Relaxed structures: P63/mmc WS2(0001) on F-43m GaAs(111)B

7 cells of WS2(0001) on 4 of GaAs(111)B, with [1-540] along [10-1]; the film is strained by −4.7% and −4.7% in the plane and +3.0% along its normal. The learned potential PET-MAD placed the film on the substrate, for up to three pairs of terminations. DFT then relaxed up to 6 Å on each side of the interface, with the rest of the substrate held and the rest of the film rigid, and the same atoms of each slab alone.

The interface (28 As, 28 Ga, 56 S and 28 W atoms), relaxed in r2SCAN+rVV10:
140
Lattice="7.9899 0 0 -3.9949 6.9194 0 0 0 60.48" pbc="T T F"
Ga 3.992 2.481 7.511
Ga -2.154 5.673 7.511
Ga 2.153 5.671 7.507
As -0.003 0.291 7.595
As -1.746 3.308 7.593
As 1.741 3.31 7.592
As 0 6.915 7.655
Ga 0.002 0.004 10.076
Ga -1.991 3.454 10.076
Ga 1.993 3.455 10.073
Ga 0.003 6.918 10.151
As 1.993 1.155 10.94
As 6.001 1.155 10.941
As 0.002 4.604 10.94
As 3.996 4.611 10.93
Ga 1.998 1.153 13.377
Ga 5.992 1.153 13.377
Ga 0 4.613 13.377
Ga 3.995 4.613 13.377
As 0 2.307 14.193
As 3.995 2.307 14.193
As -1.998 5.766 14.193
As 1.998 5.766 14.193
Ga 0 2.307 16.639
Ga 3.995 2.307 16.639
Ga -1.998 5.766 16.639
Ga 1.998 5.766 16.639
As 0 0 17.455
As 3.995 0 17.455
As -1.997 3.46 17.455
As 1.997 3.46 17.455
Ga 0 0 19.901
Ga 3.995 0 19.901
Ga -1.997 3.46 19.901
Ga 1.997 3.46 19.901
As 1.998 1.153 20.716
As 5.992 1.153 20.716
As 0 4.613 20.716
As 3.995 4.613 20.716
Ga 1.998 1.153 23.163
Ga 5.992 1.153 23.163
Ga 0 4.613 23.163
Ga 3.995 4.613 23.163
As 0 2.297 23.912
As -2.007 5.77 23.911
As 2.005 5.772 23.914
As 3.993 2.308 24.15
Ga 0.016 2.139 26.322
Ga -2.125 5.835 26.325
Ga 2.131 5.859 26.325
Ga 3.989 2.305 26.762
As -1.866 3.508 27.205
As 1.872 3.543 27.203
As -0.004 6.784 27.222
As -3.983 6.915 27.475
Ga -0.003 4.618 28.427
S 4.736 0.923 30.818
S -0.405 1.905 30.815
S 2.458 2.887 30.826
S 5.296 3.882 30.826
S 3.022 5.853 30.818
S -2.116 6.85 30.814
S 0.166 4.869 30.87
W 6.444 0.583 32.436
W 1.308 1.576 32.438
W 4.162 2.563 32.449
W 4.732 5.532 32.439
W -0.407 6.533 32.446
W -0.986 3.543 32.45
W 1.892 4.534 32.452
S 4.74 0.916 34.064
S -0.404 1.9 34.059
S 2.45 2.887 34.067
S 5.3 3.886 34.066
S 0.167 4.872 34.059
S 3.024 5.861 34.062
S -2.117 6.849 34.06
S 6.45 0.594 37.206
S 1.314 1.583 37.206
S 4.167 2.571 37.206
S -0.969 3.56 37.206
S 1.884 4.548 37.206
S 4.738 5.537 37.206
S -0.398 6.525 37.206
W 4.737 0.924 38.82
W -0.4 1.913 38.82
W 2.454 2.901 38.82
W 5.308 3.89 38.82
W 0.171 4.878 38.82
W 3.025 5.867 38.82
W -2.112 6.855 38.82
S 6.45 0.595 40.435
S 1.314 1.584 40.435
S 4.167 2.572 40.435
S -0.969 3.561 40.435
S 1.884 4.549 40.435
S 4.738 5.538 40.435
S -0.398 6.526 40.435
S 4.736 0.923 43.605
S -0.4 1.911 43.605
S 2.454 2.9 43.605
S 5.307 3.888 43.605
S 0.171 4.877 43.605
S 3.024 5.865 43.605
S -2.112 6.854 43.605
W 6.449 0.594 45.218
W 1.313 1.582 45.218
W 4.166 2.571 45.218
W -0.97 3.559 45.218
W 1.883 4.548 45.218
W 4.737 5.536 45.218
W -0.4 6.524 45.218
S 4.738 0.923 46.832
S -0.399 1.911 46.832
S 2.455 2.9 46.832
S 5.308 3.888 46.832
S 0.172 4.877 46.832
S 3.025 5.865 46.832
S -2.111 6.854 46.832
S 6.444 0.582 49.911
S 1.307 1.571 49.911
S 4.161 2.559 49.911
S -0.976 3.548 49.911
S 1.878 4.536 49.911
S 4.732 5.525 49.911
S -0.405 6.513 49.911
W 4.73 0.912 51.527
W -0.406 1.9 51.527
W 2.447 2.889 51.527
W 5.301 3.877 51.527
W 0.164 4.865 51.527
W 3.018 5.854 51.527
W -2.118 6.842 51.527
S 6.445 0.583 53.144
S 1.308 1.571 53.144
S 4.162 2.56 53.144
S -0.974 3.548 53.144
S 1.879 4.537 53.144
S 4.733 5.525 53.144
S -0.404 6.513 53.144

The strained slab of P63/mmc WS2(0001) alone (56 S and 28 W atoms), relaxed in r2SCAN+rVV10:
84
Lattice="7.9899 0 0 -3.9949 6.9194 0 0 0 35.84" pbc="T T F"
S 4.68 0.866 6.796
S -0.456 1.855 6.795
S 2.397 2.843 6.795
S 5.25 3.832 6.796
S 0.114 4.821 6.796
S 2.968 5.809 6.796
S -2.168 6.797 6.796
W 6.391 0.537 8.413
W 1.254 1.525 8.413
W 4.108 2.513 8.413
W -1.028 3.502 8.413
W 1.825 4.491 8.413
W 4.679 5.479 8.413
W -0.457 6.468 8.413
S 4.678 0.867 10.029
S -0.458 1.855 10.029
S 2.395 2.844 10.029
S 5.249 3.832 10.029
S 0.113 4.821 10.029
S 2.966 5.809 10.029
S -2.17 6.798 10.029
S 6.38 0.522 13.106
S 1.244 1.51 13.106
S 4.097 2.499 13.106
S -1.039 3.487 13.106
S 1.814 4.476 13.106
S 4.668 5.464 13.106
S -0.469 6.453 13.106
W 4.667 0.852 14.72
W -0.47 1.84 14.72
W 2.384 2.829 14.72
W 5.237 3.817 14.72
W 0.101 4.806 14.72
W 2.955 5.794 14.72
W -2.182 6.783 14.72
S 6.38 0.523 16.335
S 1.244 1.511 16.335
S 4.097 2.5 16.335
S -1.039 3.488 16.335
S 1.814 4.477 16.335
S 4.668 5.465 16.335
S -0.469 6.454 16.335
S 4.666 0.85 19.506
S -0.47 1.839 19.506
S 2.383 2.827 19.506
S 5.237 3.816 19.506
S 0.101 4.804 19.506
S 2.954 5.793 19.506
S -2.182 6.781 19.506
W 6.379 0.521 21.119
W 1.243 1.51 21.119
W 4.096 2.498 21.119
W -1.04 3.487 21.119
W 1.813 4.475 21.119
W 4.667 5.464 21.119
W -0.47 6.452 21.119
S 4.668 0.85 22.733
S -0.469 1.839 22.733
S 2.385 2.827 22.733
S 5.238 3.816 22.733
S 0.102 4.804 22.733
S 2.955 5.793 22.733
S -2.181 6.781 22.733
S 6.374 0.51 25.812
S 1.237 1.498 25.812
S 4.091 2.487 25.812
S -1.046 3.475 25.812
S 1.808 4.464 25.812
S 4.661 5.452 25.812
S -0.475 6.441 25.812
W 4.66 0.839 27.427
W -0.476 1.827 27.427
W 2.377 2.816 27.427
W 5.231 3.805 27.427
W 0.094 4.793 27.427
W 2.948 5.781 27.427
W -2.188 6.77 27.427
S 6.375 0.51 29.045
S 1.238 1.499 29.045
S 4.092 2.487 29.045
S -1.045 3.476 29.045
S 1.809 4.464 29.045
S 4.663 5.453 29.045
S -0.474 6.441 29.045

The interface (28 As, 28 Ga, 56 S and 28 W atoms), relaxed in r2SCAN+rVV10:
140
Lattice="7.9899 0 0 -3.9949 6.9194 0 0 0 61.44" pbc="T T F"
As -2.003 5.761 6.803
Ga -2.003 3.704 8.361
Ga -3.782 6.794 8.37
Ga -0.223 6.79 8.371
As 5.984 1.148 8.89
Ga 1.994 3.463 9.245
As 1.994 1.129 9.509
As -0.03 4.619 9.51
As 4.017 4.624 9.513
Ga 5.992 1.155 11.607
Ga 1.997 1.166 11.931
Ga 0.011 4.606 11.931
Ga 3.985 4.607 11.934
As 0 2.307 12.665
As 3.995 2.307 12.665
As -1.998 5.766 12.665
As 1.998 5.766 12.665
Ga 0 2.307 15.111
Ga 3.995 2.307 15.111
Ga -1.998 5.766 15.111
Ga 1.998 5.766 15.111
As 0 0 15.927
As 3.995 0 15.927
As -1.997 3.46 15.927
As 1.997 3.46 15.927
Ga 0 0 18.373
Ga 3.995 0 18.373
Ga -1.997 3.46 18.373
Ga 1.997 3.46 18.373
As 1.998 1.153 19.189
As 5.992 1.153 19.189
As 0 4.613 19.189
As 3.995 4.613 19.189
Ga 1.998 1.153 21.635
Ga 5.992 1.153 21.635
Ga 0 4.613 21.635
Ga 3.995 4.613 21.635
As 0 2.307 22.451
As 3.995 2.307 22.451
As -1.998 5.766 22.451
As 1.998 5.766 22.451
Ga -0.002 2.288 24.893
Ga 3.991 2.312 24.918
Ga -2.012 5.779 24.895
Ga 2.015 5.784 24.893
As 0.003 0.002 25.68
As -1.965 3.481 25.72
As 1.958 3.487 25.716
As 0.001 6.887 25.726
Ga 0.006 0 28.105
Ga 3.997 0.535 28.109
Ga 2.456 3.2 28.092
Ga 5.535 3.2 28.102
As 1.929 1.13 29.182
As 6.07 1.12 29.181
As 3.985 4.689 29.181
S 4.667 0.688 32.443
S -0.461 1.677 32.442
S 2.393 2.67 32.44
S 5.245 3.651 32.44
S 0.107 4.643 32.435
S 2.958 5.635 32.444
S -2.178 6.615 32.443
W 0.108 0.03 34.06
W 2.959 1.019 34.058
W 5.815 2.004 34.057
W 0.68 2.996 34.057
W 3.534 3.985 34.057
W -1.604 4.97 34.059
W 1.248 5.961 34.06
S 4.67 0.689 35.676
S -0.463 1.678 35.675
S 2.39 2.667 35.675
S 5.244 3.652 35.676
S 0.107 4.642 35.675
S 2.96 5.632 35.676
S -2.176 6.619 35.676
S 6.386 0.369 38.927
S 1.249 1.358 38.927
S 4.103 2.346 38.927
S -1.033 3.335 38.927
S 1.82 4.323 38.927
S 4.674 5.312 38.927
S -0.463 6.3 38.927
W 0.107 0.039 40.541
W 2.961 1.028 40.541
W 5.814 2.016 40.541
W 0.678 3.005 40.541
W 3.531 3.993 40.541
W -1.605 4.982 40.541
W 1.249 5.97 40.541
S 6.385 0.37 42.156
S 1.249 1.358 42.156
S 4.102 2.347 42.156
S -1.034 3.335 42.156
S 1.819 4.324 42.156
S 4.673 5.312 42.156
S -0.463 6.301 42.156
S 0.108 0.038 45.326
S 2.962 1.026 45.326
S 5.815 2.015 45.326
S 0.679 3.003 45.326
S 3.532 3.992 45.326
S -1.604 4.981 45.326
S 1.25 5.969 45.326
W 6.386 0.368 46.939
W 1.25 1.357 46.939
W 4.103 2.345 46.939
W -1.033 3.334 46.939
W 1.82 4.322 46.939
W 4.674 5.311 46.939
W -0.462 6.299 46.939
S 0.109 0.039 48.553
S 2.962 1.028 48.553
S 5.816 2.016 48.553
S 0.68 3.005 48.553
S 3.533 3.993 48.553
S -1.603 4.981 48.553
S 1.25 5.97 48.553
S 6.393 0.358 51.632
S 1.257 1.346 51.632
S 4.11 2.335 51.632
S -1.026 3.323 51.632
S 1.827 4.312 51.632
S 4.681 5.3 51.632
S -0.455 6.289 51.632
W 0.115 0.027 53.248
W 2.968 1.015 53.248
W 5.822 2.004 53.248
W 0.686 2.992 53.248
W 3.539 3.981 53.248
W -1.597 4.969 53.248
W 1.256 5.958 53.248
S 6.393 0.359 54.865
S 1.257 1.347 54.865
S 4.111 2.336 54.865
S -1.026 3.324 54.865
S 1.828 4.313 54.865
S 4.681 5.301 54.865
S -0.455 6.29 54.865
